Relaxed structures: P63/mmc Re(10-10) on P63/mmc MnBi(10-11)

5 cells of Re(10-10) on 2 of MnBi(10-11), with [0001] along [1-210]; the film is strained by +2.5% and −3.8% in the plane and +0.8% along its normal. The learned potential PET-MAD placed the film on the substrate, for up to three pairs of terminations. DFT then relaxed up to 6 Å on each side of the interface, with the rest of the substrate held and the rest of the film rigid, and the same atoms of each slab alone.

The interface (Bi16Mn16Re50), relaxed in r2SCAN+rVV10:
82
Lattice="4.28 0 0 0 14.1013 0 0 0 36" pbc="T T F"
Bi 2.14 1.831 6.525
Bi 0 8.881 6.525
Mn 0 3.756 6.788
Mn 2.14 10.806 6.788
Bi 2.14 5.681 7.051
Bi 0 12.732 7.051
Mn 0 1.205 8.364
Mn 2.14 8.255 8.364
Bi 0 3.779 9.678
Bi 2.14 10.83 9.678
Mn 2.14 5.705 9.941
Mn 0 12.755 9.941
Bi 2.14 0.579 10.204
Bi 0 7.63 10.204
Mn 2.14 3.153 11.518
Mn 0 10.204 11.518
Bi 4.19 12.886 12.754
Bi 2.21 5.769 12.851
Mn 0.01 7.701 13.109
Mn 2.125 0.714 13.17
Bi 2.099 9.625 13.3
Bi 0.032 2.651 13.398
Mn 1.897 12.184 14.552
Mn 0.224 5.146 14.838
Bi 3.771 7.89 16
Bi 2.963 0.613 16.121
Bi 3.822 11.3 16.251
Bi 2.537 4.262 16.663
Mn 1.576 9.675 17.313
Mn 0.828 2.12 17.444
Mn 1.554 6.84 17.45
Mn 1.004 13.287 17.534
Re 3.203 11.292 19.05
Re 3.178 0.043 19.057
Re 3.161 2.82 19.122
Re 3.233 5.63 19.134
Re 3.204 8.426 19.063
Re 1.035 1.268 19.92
Re 1.031 4.152 19.871
Re 1.039 6.972 19.948
Re 1.055 9.779 19.911
Re 1.071 12.55 19.939
Re 3.183 1.396 21.487
Re 3.191 4.212 21.476
Re 3.193 7.039 21.492
Re 3.196 9.854 21.453
Re 3.194 12.681 21.466
Re 1.049 2.804 22.246
Re 1.047 5.595 22.267
Re 1.049 8.444 22.276
Re 1.05 11.252 22.282
Re 1.054 14.081 22.269
Re 3.188 2.804 23.887
Re 3.187 5.636 23.88
Re 3.191 8.451 23.881
Re 3.193 11.268 23.87
Re 3.19 14.08 23.878
Re 1.052 1.393 24.649
Re 1.052 4.213 24.649
Re 1.052 7.034 24.649
Re 1.052 9.854 24.649
Re 1.052 12.674 24.649
Re 3.189 1.392 26.27
Re 3.189 4.212 26.27
Re 3.189 7.032 26.27
Re 3.189 9.853 26.27
Re 3.189 12.673 26.27
Re 1.053 2.804 27.087
Re 1.053 5.624 27.087
Re 1.053 8.444 27.087
Re 1.053 11.265 27.087
Re 1.053 14.085 27.087
Re 3.191 2.805 28.681
Re 3.191 5.625 28.681
Re 3.191 8.445 28.681
Re 3.191 11.265 28.681
Re 3.191 14.086 28.681
Re 1.049 1.391 29.331
Re 1.049 4.211 29.331
Re 1.049 7.032 29.331
Re 1.049 9.852 29.331
Re 1.049 12.672 29.331

The strained slab of P63/mmc Re(10-10) alone (Re50), relaxed in r2SCAN+rVV10:
50
Lattice="4.28 0 0 0 14.1013 0 0 0 24" pbc="T T F"
Re 3.243 0.019 6.963
Re 3.243 2.839 6.963
Re 3.243 5.659 6.963
Re 3.243 8.48 6.963
Re 3.243 11.3 6.963
Re 1.103 1.43 7.605
Re 1.103 4.25 7.605
Re 1.103 7.071 7.605
Re 1.103 9.891 7.605
Re 1.103 12.711 7.605
Re 3.243 1.43 9.239
Re 3.243 4.25 9.239
Re 3.243 7.07 9.239
Re 3.243 9.891 9.239
Re 3.243 12.711 9.239
Re 1.103 0.02 9.99
Re 1.103 2.84 9.99
Re 1.103 5.66 9.99
Re 1.103 8.481 9.99
Re 1.103 11.301 9.99
Re 3.243 0.019 11.632
Re 3.243 2.84 11.632
Re 3.243 5.66 11.632
Re 3.243 8.48 11.632
Re 3.243 11.3 11.632
Re 1.103 1.43 12.385
Re 1.103 4.25 12.385
Re 1.103 7.07 12.385
Re 1.103 9.89 12.385
Re 1.103 12.711 12.385
Re 3.24 1.428 14.006
Re 3.24 4.249 14.006
Re 3.24 7.069 14.006
Re 3.24 9.889 14.006
Re 3.24 12.709 14.006
Re 1.104 0.02 14.823
Re 1.104 2.841 14.823
Re 1.104 5.661 14.823
Re 1.104 8.481 14.823
Re 1.104 11.301 14.823
Re 3.243 0.021 16.418
Re 3.243 2.841 16.418
Re 3.243 5.662 16.418
Re 3.243 8.482 16.418
Re 3.243 11.302 16.418
Re 1.1 1.428 17.067
Re 1.1 4.248 17.067
Re 1.1 7.068 17.067
Re 1.1 9.888 17.067
Re 1.1 12.709 17.067

The interface (Bi16Mn16Re50), relaxed in r2SCAN+rVV10:
82
Lattice="4.28 0 0 0 14.1013 0 0 0 38.4" pbc="T T F"
Mn 0 6.307 7.418
Mn 2.14 13.357 7.418
Bi 2.14 1.831 8.732
Bi 0 8.881 8.732
Mn 0 3.756 8.995
Mn 2.14 10.806 8.995
Bi 2.14 5.681 9.257
Bi 0 12.732 9.257
Mn 0 1.205 10.571
Mn 2.14 8.255 10.571
Bi 0 3.779 11.885
Bi 2.14 10.83 11.885
Mn 2.14 5.705 12.148
Mn 0 12.755 12.148
Bi 2.14 0.579 12.411
Bi 0 7.63 12.411
Mn 2.14 3.153 13.724
Mn 0 10.204 13.724
Bi 2.003 5.736 15.028
Bi 4.177 12.849 14.988
Mn 4.179 7.652 15.279
Mn 2.057 0.64 15.382
Bi 4.207 2.522 15.607
Bi 2.082 9.543 15.561
Mn 1.998 12.113 16.749
Mn 4.064 5.093 16.878
Bi 4.027 7.678 18.155
Bi 4.102 11.294 18.318
Mn 3.927 2.413 18.443
Bi 1.771 0.412 18.653
Bi 1.8 4.434 18.781
Mn 1.838 9.403 18.9
Re 3.831 9.497 20.649
Re 3.828 1.004 20.699
Re 3.836 3.837 20.737
Re 3.794 6.653 20.758
Re 3.78 12.335 20.819
Re 1.68 2.448 21.505
Re 1.664 5.303 21.54
Re 1.671 8.068 21.486
Re 1.672 10.901 21.497
Re 1.661 13.704 21.534
Re 3.801 8.078 23.042
Re 3.808 2.442 23.057
Re 3.802 5.257 23.127
Re 3.8 10.88 23.063
Re 3.799 13.729 23.155
Re 1.66 1.047 23.849
Re 1.659 9.482 23.843
Re 1.661 3.831 23.851
Re 1.659 6.671 23.867
Re 1.659 12.304 23.858
Re 3.796 1.031 25.49
Re 3.796 3.848 25.486
Re 3.796 6.667 25.482
Re 3.794 9.484 25.478
Re 3.796 12.304 25.487
Re 1.656 2.436 26.25
Re 1.656 5.257 26.25
Re 1.656 8.077 26.25
Re 1.656 10.897 26.25
Re 1.656 13.717 26.25
Re 3.793 2.435 27.871
Re 3.793 5.255 27.871
Re 3.793 8.076 27.871
Re 3.793 10.896 27.871
Re 3.793 13.716 27.871
Re 1.656 1.027 28.687
Re 1.656 3.847 28.687
Re 1.656 6.668 28.687
Re 1.656 9.488 28.687
Re 1.656 12.308 28.687
Re 3.795 1.028 30.282
Re 3.795 3.848 30.282
Re 3.795 6.668 30.282
Re 3.795 9.489 30.282
Re 3.795 12.309 30.282
Re 1.653 2.434 30.932
Re 1.653 5.255 30.932
Re 1.653 8.075 30.932
Re 1.653 10.895 30.932
Re 1.653 13.715 30.932
